Relaxed structures from a DFT study of interstitial Cl at the Cd core of the 30° Shockley partial in CdTe (F-43m)

They can include metastable forms and reference structures, such as a clean host or a free molecule. Learned potentials proposed many of the starting structures, and made any amorphous part.

The defect in the dipole's cell (Cd288ClTe288, net moment 1 μB), relaxed in r2SCAN:
577
Lattice="24.8616 -22.7179 1.0841 23.4425 22.7179 -1.3517 0 0 18.5481" pbc="T T T"
Cd 33.182 11.846 -0.681
Cd 30.553 8.042 -0.567
Te 30.518 10.873 -0.56
Te 27.888 7.083 -0.478
Cd 22.484 8.001 -0.468
Te 22.474 10.845 -0.494
Cd 17.095 11.736 -0.546
Cd 25.151 11.801 -0.495
Te 17.141 14.589 -0.521
Te 25.169 14.641 -0.455
Cd 19.825 15.546 -0.451
Cd 27.845 15.607 -0.499
Te 27.895 18.444 -0.402
Te 19.9 18.393 -0.346
Cd 22.587 19.367 -0.337
Cd 31.113 -3.335 0.072
Te 36.634 -4.192 0.172
Te 17.769 -8.039 0.35
Cd 36.61 -7.071 0.303
Cd 15.029 -3.281 0.338
Cd 12.41 -7.107 0.613
Cd 39.351 -3.393 0.623
Te 9.732 -8.05 0.739
Te 12.389 -4.302 0.699
Cd 7.128 -3.291 0.87
Te 47.679 -0.511 0.92
Te 7.245 -0.455 1.021
Cd 45.047 0.472 1.018
Te 39.625 -0.524 1.05
Cd 4.6 0.511 1.107
Te 4.876 3.34 1.34
Cd 7.591 4.264 1.357
Cd 39.974 4.38 1.36
Te 7.658 7.113 1.446
Te 39.929 7.185 1.429
Cd 10.372 7.997 1.547
Cd 37.247 0.776 1.554
Te 13.125 3.185 1.624
Te 37.266 3.528 1.641
Cd 34.515 8.158 1.636
Cd 13.073 11.801 1.628
Te 15.765 7.044 1.722
Te 34.522 10.966 1.652
Cd 15.78 4.187 1.771
Cd 31.919 4.294 1.825
Te 31.886 7.12 1.768
Cd 18.451 7.97 1.813
Cd 26.522 8.028 1.832
Te 18.453 10.821 1.778
Te 26.499 10.865 1.822
Cd 21.133 11.77 1.831
Cd 29.17 11.827 1.759
Te 29.176 14.66 1.812
Te 21.253 3.297 1.91
Te 29.29 3.296 1.932
Cd 23.922 4.239 1.931
Te 23.851 7.078 1.857
Te 21.166 14.616 1.867
Cd 23.846 15.576 1.877
Cd 26.59 19.397 1.935
Cd 13.646 0.341 2.044
Te 23.912 18.417 1.976
Te 26.858 -0.491 2.15
Te 34.865 -0.495 2.111
Cd 21.479 0.469 2.127
Cd 29.512 0.469 2.114
Te 18.831 -0.491 2.19
Cd 27.054 -3.324 2.349
Te 24.381 -4.257 2.364
Te 32.504 -4.252 2.413
Cd 19.006 -3.314 2.431
Cd 24.422 -18.44 2.471
Te 24.484 -15.603 2.546
Cd 27.167 -14.652 2.513
Te 27.186 -11.81 2.525
Cd 29.871 -10.876 2.537
Te 21.787 -8.03 2.539
Te 29.86 -8.028 2.482
Cd 24.46 -7.092 2.476
Cd 32.549 -7.111 2.533
Cd 35.2 -3.354 2.455
Te 21.746 -19.413 2.556
Cd 19.176 -14.623 2.64
Te 35.249 -11.857 2.611
Cd 21.826 -10.86 2.574
Te 37.952 -8.046 2.639
Te 16.367 -4.293 2.622
Te 19.15 -11.801 2.677
Cd 16.422 -7.109 2.676
Cd 13.773 -10.862 2.856
Te 13.754 -8.046 2.916
Cd 40.652 -7.157 2.863
Te 40.715 -4.296 2.952
Cd 11.113 -3.29 3.044
Cd 8.403 -7.083 3.06
Cd 43.427 -3.366 3.051
Te 8.435 -4.259 3.169
Te 11.185 -0.476 3.271
Te 43.623 -0.518 3.279
Cd 8.57 0.549 3.329
Te 3.33 -0.48 3.445
Cd 41.004 0.511 3.355
Cd 0.684 0.486 3.515
Te 41.202 3.322 3.665
Te 8.952 3.353 3.682
Cd 38.583 8.112 3.759
Cd 11.717 4.205 3.861
Cd 35.841 4.424 3.937
Te 11.703 7.062 3.89
Te 35.889 7.225 3.928
Cd 14.402 7.968 4.035
Te 14.411 10.835 3.961
Cd 33.158 11.899 3.966
Te 17.214 3.289 4.126
Te 19.822 7.067 4.146
Cd 30.521 8.067 4.079
Te 30.508 10.895 4.079
Cd 17.098 11.764 4.087
Te 17.134 14.619 4.099
Cd 27.855 15.606 4.146
Te 33.265 3.334 4.153
Cd 19.89 4.226 4.227
Cd 27.925 4.261 4.231
Te 27.866 7.092 4.158
Cd 22.501 8.005 4.181
Te 22.484 10.848 4.155
Cd 25.162 11.799 4.151
Te 25.179 14.639 4.193
Cd 19.823 15.557 4.183
Te 27.906 18.443 4.245
Te 25.273 3.295 4.266
Te 19.893 18.405 4.284
Cd 22.583 19.372 4.298
Te 30.858 -0.5 4.449
Cd 25.476 0.467 4.437
Cd 33.475 0.525 4.399
Te 14.916 -0.506 4.531
Te 22.825 -0.49 4.46
Cd 17.542 0.486 4.528
Te 28.423 -4.259 4.68
Cd 23.019 -3.318 4.676
Cd 31.105 -3.336 4.714
Te 25.735 -19.397 4.788
Cd 28.424 -18.436 4.758
Te 28.501 -15.595 4.83
Cd 25.837 -10.872 4.843
Te 25.812 -8.033 4.797
Cd 28.492 -7.102 4.794
Te 20.358 -4.265 4.75
Te 36.629 -4.2 4.817
Cd 20.443 -18.436 4.879
Cd 23.154 -14.652 4.868
Cd 31.197 -14.664 4.856
Te 23.159 -11.816 4.89
Te 31.221 -11.813 4.859
Cd 33.92 -10.905 4.932
Te 33.922 -8.038 4.862
Cd 20.432 -7.094 4.859
Cd 36.606 -7.081 4.941
Cd 15.03 -3.298 4.939
Te 20.475 -15.606 4.954
Cd 17.802 -10.87 5.005
Te 17.768 -8.047 4.991
Te 15.12 -11.79 5.165
Cd 12.42 -7.104 5.251
Te 12.401 -4.291 5.344
Cd 39.34 -3.379 5.265
Te 9.728 -8.006 5.38
Cd 7.141 -3.295 5.507
Te 47.618 -0.502 5.533
Te 39.599 -0.511 5.634
Cd 44.968 0.468 5.603
Te 7.297 -0.458 5.668
Cd 12.474 0.346 5.751
Cd 4.648 0.503 5.778
Te 4.894 3.335 5.99
Cd 7.612 4.257 6.016
Cd 39.96 4.37 5.998
Te 7.666 7.106 6.096
Te 39.924 7.177 6.063
Cd 37.227 0.774 6.217
Te 13.03 3.182 6.176
Te 37.245 3.529 6.224
Cd 10.384 7.972 6.234
Cd 34.499 8.181 6.219
Te 34.517 10.985 6.271
Cd 13.068 11.8 6.267
Cd 15.746 4.091 6.415
Cd 31.885 4.309 6.446
Te 15.739 6.98 6.362
Te 31.875 7.132 6.392
Te 18.438 10.813 6.411
Cd 29.175 11.822 6.416
Te 23.861 7.074 6.505
Cd 18.413 7.954 6.451
Cd 26.532 8.023 6.492
Te 26.505 10.859 6.469
Cd 21.118 11.77 6.47
Te 21.153 14.62 6.506
Te 29.178 14.654 6.459
Cd 23.835 15.579 6.513
Te 21.269 3.294 6.562
Te 29.263 3.299 6.555
Cd 23.937 4.236 6.593
Te 23.899 18.422 6.614
Cd 26.581 19.397 6.572
Te 34.842 -0.505 6.724
Cd 29.444 0.471 6.717
Te 18.866 -0.49 6.848
Te 26.806 -0.502 6.771
Cd 21.513 0.467 6.786
Te 24.373 -4.263 7.002
Cd 27.046 -3.331 6.988
Cd 24.407 -18.445 7.11
Cd 27.158 -14.654 7.147
Te 29.855 -8.032 7.118
Cd 24.453 -7.098 7.113
Te 32.494 -4.255 7.051
Cd 35.191 -3.365 7.104
Cd 18.994 -3.32 7.06
Te 21.729 -19.42 7.189
Te 24.475 -15.607 7.182
Te 27.18 -11.813 7.162
Cd 21.822 -10.864 7.213
Cd 29.866 -10.879 7.171
Te 21.78 -8.034 7.179
Cd 32.543 -7.114 7.168
Cd 19.17 -14.629 7.283
Te 35.251 -11.876 7.262
Te 19.146 -11.806 7.317
Te 37.95 -8.052 7.275
Cd 16.422 -7.092 7.309
Te 16.354 -4.28 7.258
Cd 13.774 -10.857 7.497
Cd 40.648 -7.154 7.496
Te 13.756 -8.041 7.557
Te 40.707 -4.297 7.58
Cd 8.405 -7.09 7.725
Cd 43.416 -3.364 7.686
Cd 11.093 -3.266 7.669
Te 8.429 -4.267 7.818
Te 43.63 -0.523 7.904
Cd 8.653 0.458 8.004
Cd 41.009 0.48 7.966
Te 3.279 -0.476 8.067
Te 11.27 -0.514 8.084
Cd 0.618 0.48 8.14
Te 8.947 3.294 8.336
Te 41.189 3.301 8.289
Cd 38.588 8.105 8.403
Cd 11.719 4.053 8.529
Cd 35.769 4.536 8.456
Te 11.716 6.958 8.547
Te 35.864 7.312 8.53
Te 14.403 10.827 8.597
Cd 33.182 11.847 8.632
Te 33.235 3.348 8.75
Cd 14.385 7.958 8.66
Cd 30.55 8.046 8.743
Te 30.518 10.876 8.728
Cd 17.089 11.767 8.719
Te 17.124 14.624 8.735
Te 17.188 3.242 8.77
Te 19.812 7.052 8.773
Te 27.889 7.079 8.809
Cd 22.489 7.998 8.816
Te 22.478 10.842 8.787
Cd 25.154 11.798 8.788
Te 25.172 14.638 8.827
Cd 19.811 15.573 8.822
Cd 27.848 15.604 8.784
Cd 33.337 0.532 8.933
Te 25.304 3.293 8.92
Cd 19.855 4.204 8.857
Cd 27.966 4.245 8.904
Te 19.87 18.421 8.933
Te 27.898 18.44 8.88
Cd 22.563 19.38 8.935
Te 14.818 -0.573 8.999
Te 22.854 -0.487 9.119
Te 30.753 -0.521 9.051
Cd 17.427 0.4 9.143
Cd 25.512 0.464 9.109
Te 28.413 -4.271 9.317
Cd 23.017 -3.319 9.315
Te 25.712 -19.404 9.429
Cd 28.404 -18.443 9.39
Te 25.805 -8.041 9.435
Cd 28.484 -7.112 9.431
Te 20.355 -4.259 9.387
Te 36.635 -4.221 9.442
Cd 31.097 -3.345 9.358
Cd 20.42 -18.451 9.516
Te 28.487 -15.6 9.465
Cd 23.144 -14.659 9.507
Cd 31.179 -14.663 9.489
Te 23.153 -11.822 9.528
Te 31.213 -11.814 9.494
Cd 25.832 -10.88 9.481
Te 33.915 -8.036 9.497
Cd 20.431 -7.088 9.5
Te 20.468 -15.617 9.592
Cd 17.801 -10.863 9.642
Cd 33.909 -10.894 9.561
Te 17.767 -8.041 9.624
Cd 36.605 -7.093 9.579
Cd 15.031 -3.281 9.615
Te 15.124 -11.792 9.8
Cd 12.411 -7.107 9.895
Cd 39.336 -3.334 9.885
Te 9.734 -8.05 10.028
Te 12.391 -4.302 9.977
Cd 7.131 -3.295 10.152
Te 39.546 -0.498 10.191
Te 47.572 -0.493 10.18
Te 7.246 -0.458 10.3
Cd 44.902 0.454 10.285
Cd 4.601 0.507 10.391
Cd 37.063 0.751 10.603
Te 4.879 3.336 10.621
Cd 7.593 4.263 10.635
Cd 39.877 4.32 10.612
Te 37.159 3.562 10.664
Te 7.658 7.111 10.722
Te 39.917 7.145 10.698
Cd 10.372 7.995 10.822
Te 13.126 3.186 10.899
Cd 34.561 8.09 10.945
Te 34.535 10.913 10.936
Cd 13.071 11.804 10.906
Cd 15.781 4.19 11.046
Te 15.764 7.047 10.997
Te 31.909 7.095 11.05
Te 18.447 10.833 11.041
Cd 31.98 4.265 11.139
Te 23.857 7.073 11.138
Cd 18.448 7.981 11.083
Cd 26.53 8.021 11.124
Te 26.503 10.859 11.104
Cd 21.127 11.783 11.102
Cd 29.174 11.82 11.052
Te 21.155 14.629 11.135
Te 29.179 14.654 11.094
Cd 23.836 15.587 11.147
Te 34.684 -0.568 11.189
Te 21.26 3.295 11.191
Te 29.331 3.287 11.219
Cd 23.932 4.234 11.225
Te 23.897 18.428 11.243
Cd 26.578 19.401 11.205
Cd 13.648 0.342 11.325
Te 26.865 -0.493 11.437
Cd 21.485 0.467 11.414
Cd 29.527 0.457 11.426
Te 18.835 -0.492 11.468
Te 24.377 -4.262 11.64
Cd 27.049 -3.326 11.626
Te 32.48 -4.284 11.688
Cd 35.173 -3.362 11.699
Cd 19.006 -3.316 11.707
Te 21.697 -19.427 11.836
Cd 24.376 -18.453 11.751
Te 24.466 -15.615 11.82
Cd 27.15 -14.664 11.788
Te 27.174 -11.822 11.8
Cd 21.817 -10.869 11.85
Cd 29.86 -10.891 11.812
Te 21.782 -8.038 11.814
Te 29.845 -8.045 11.757
Cd 24.454 -7.097 11.752
Cd 32.533 -7.135 11.811
Cd 19.151 -14.639 11.918
Te 35.248 -11.86 11.886
Te 37.948 -8.045 11.919
Te 16.368 -4.298 11.898
Te 19.142 -11.814 11.951
Cd 16.42 -7.116 11.952
Cd 13.772 -10.877 12.136
Cd 40.642 -7.13 12.13
Te 13.754 -8.059 12.193
Te 40.693 -4.275 12.213
Cd 11.114 -3.293 12.322
Cd 43.395 -3.294 12.326
Cd 8.406 -7.091 12.351
Te 8.438 -4.267 12.45
Te 11.186 -0.478 12.547
Te 43.438 -0.457 12.539
Cd 8.573 0.549 12.604
Te 3.289 -0.474 12.708
Cd 40.654 0.455 12.727
Cd 0.63 0.477 12.76
Te 41.101 3.282 12.935
Te 8.955 3.352 12.958
Cd 38.571 8.08 13.032
Cl 37.587 1.02 13.088
Cd 11.719 4.206 13.137
Cd 36.037 4.215 13.215
Te 11.702 7.062 13.165
Te 35.926 7.084 13.207
Te 14.409 10.838 13.238
Cd 14.4 7.971 13.31
Cd 33.181 11.858 13.252
Te 17.213 3.288 13.4
Te 33.368 3.283 13.424
Te 19.818 7.071 13.414
Te 27.889 7.079 13.44
Cd 30.554 8.04 13.367
Te 22.479 10.852 13.422
Te 30.521 10.872 13.36
Cd 17.096 11.769 13.354
Cd 25.156 11.804 13.422
Te 17.127 14.623 13.361
Cd 19.811 15.578 13.449
Cd 27.849 15.61 13.418
Te 25.306 3.294 13.55
Cd 19.887 4.229 13.499
Cd 27.97 4.244 13.523
Cd 22.496 8.01 13.452
Te 25.173 14.643 13.46
Te 19.873 18.425 13.542
Te 27.9 18.446 13.512
Cd 33.607 0.462 13.623
Cd 22.565 19.385 13.565
Te 22.847 -0.486 13.743
Te 30.925 -0.494 13.734
Cd 25.505 0.464 13.736
Te 14.915 -0.51 13.81
Cd 17.541 0.484 13.803
Cd 28.405 -18.44 14.028
Te 20.361 -4.266 14.026
Te 28.423 -4.261 13.954
Cd 23.021 -3.316 13.952
Cd 31.102 -3.326 13.987
Te 25.716 -19.405 14.054
Cd 20.339 -18.473 14.148
Te 28.493 -15.599 14.102
Cd 23.128 -14.667 14.141
Cd 31.191 -14.667 14.13
Te 31.219 -11.817 14.133
Cd 25.827 -10.879 14.117
Te 25.808 -8.038 14.072
Te 33.925 -8.041 14.136
Cd 20.43 -7.096 14.134
Cd 28.488 -7.104 14.068
Te 36.628 -4.174 14.08
Te 20.453 -15.633 14.225
Te 23.15 -11.828 14.164
Cd 33.92 -10.906 14.206
Cd 36.602 -7.05 14.212
Cd 15.029 -3.303 14.214
Cd 17.797 -10.881 14.279
Te 17.768 -8.056 14.265
Te 15.122 -11.816 14.439
Cd 12.419 -7.113 14.526
Te 12.4 -4.299 14.62
Cd 39.359 -3.418 14.576
Te 9.736 -8.04 14.659
Cd 7.135 -3.293 14.778
Te 47.573 -0.489 14.79
Cd 44.897 0.45 14.813
Te 7.284 -0.456 14.933
Cd 12.474 0.344 15.029
Cd 4.633 0.503 15.03
Te 39.844 -0.655 15.235
Te 4.89 3.335 15.255
Cd 7.608 4.258 15.287
Cd 39.915 4.356 15.278
Te 39.933 7.171 15.343
Te 7.663 7.106 15.369
Te 13.029 3.179 15.451
Cd 10.382 7.971 15.509
Cd 34.566 8.085 15.49
Te 34.537 10.909 15.546
Cd 13.062 11.806 15.54
Cd 37.419 0.685 15.623
Te 15.737 6.978 15.635
Te 37.255 3.505 15.692
Cd 15.743 4.09 15.688
Cd 31.993 4.254 15.716
Te 31.916 7.087 15.671
Cd 18.411 7.953 15.72
Te 18.435 10.812 15.678
Te 26.502 10.861 15.736
Cd 21.113 11.772 15.736
Cd 29.174 11.82 15.678
Te 29.175 14.653 15.726
Te 21.269 3.296 15.831
Te 29.337 3.292 15.839
Te 23.861 7.077 15.772
Cd 26.532 8.024 15.753
Te 21.149 14.622 15.764
Cd 23.83 15.583 15.78
Cd 26.577 19.402 15.839
Cd 23.938 4.239 15.855
Te 23.896 18.426 15.873
Te 34.914 -0.479 16.04
Cd 29.534 0.462 16.017
Te 18.868 -0.491 16.121
Te 26.873 -0.487 16.059
Cd 21.513 0.469 16.056
Te 24.383 -4.255 16.277
Te 32.503 -4.256 16.318
Cd 18.994 -3.322 16.333
Cd 27.056 -3.32 16.262
Te 21.695 -19.432 16.44
Cd 24.372 -18.453 16.367
Cd 27.15 -14.657 16.418
Te 27.179 -11.814 16.434
Cd 29.864 -10.879 16.443
Te 29.857 -8.031 16.391
Cd 24.458 -7.091 16.387
Cd 32.546 -7.11 16.437
Cd 35.189 -3.317 16.362
Te 24.468 -15.613 16.45
Te 35.248 -11.876 16.538
Cd 21.824 -10.861 16.486
Te 21.785 -8.03 16.453
Te 37.944 -8.046 16.547
Te 16.354 -4.285 16.532
Cd 19.172 -14.63 16.553
Te 19.15 -11.806 16.591
Cd 16.419 -7.098 16.581
Cd 13.772 -10.872 16.763
Te 13.755 -8.054 16.83
Cd 40.66 -7.209 16.79
Te 40.733 -4.363 16.891
Cd 11.089 -3.266 16.939
Cd 8.403 -7.092 16.985
Cd 43.421 -3.376 16.972
Te 8.425 -4.27 17.085
Te 43.761 -0.545 17.237
Te 3.28 -0.472 17.327
Cd 8.645 0.458 17.268
Te 11.26 -0.514 17.356
Cd 0.618 0.484 17.377
Cd 41.193 0.524 17.437
Te 8.944 3.294 17.606
Te 41.222 3.341 17.586
Cd 38.592 8.112 17.663
Cd 11.716 4.051 17.802
Te 11.713 6.956 17.82
Cd 35.848 4.484 17.919
Te 35.887 7.271 17.863
Cd 14.382 7.954 17.933
Te 14.402 10.822 17.867
Te 17.186 3.241 18.041
Te 19.808 7.053 18.043
Te 33.29 3.328 18.086
Cd 19.851 4.205 18.123
Cd 27.967 4.25 18.139
Te 25.306 3.297 18.18
Te 14.815 -0.573 18.266
Cd 33.497 0.509 18.302
Te 22.86 -0.483 18.386
Te 30.873 -0.5 18.366
Cd 17.423 0.399 18.413
Cd 25.518 0.468 18.365
Te 28.429 -4.257 18.591
Cd 23.02 -3.315 18.587
Te 25.709 -19.4 18.679
Cd 28.401 -18.44 18.653
Te 28.488 -15.597 18.734
Te 25.815 -8.03 18.708
Cd 28.496 -7.1 18.703
Te 20.358 -4.256 18.66
Cd 20.457 -18.435 18.788
Cd 31.181 -14.658 18.761
Cd 23.161 -14.648 18.779
Te 23.163 -11.812 18.801
Te 31.217 -11.808 18.767
Cd 25.841 -10.87 18.754
Cd 33.912 -10.885 18.836
Te 33.922 -8.024 18.77
Cd 20.434 -7.084 18.772
Te 20.485 -15.603 18.865
Cd 17.804 -10.861 18.913
Te 15.126 -11.787 19.076
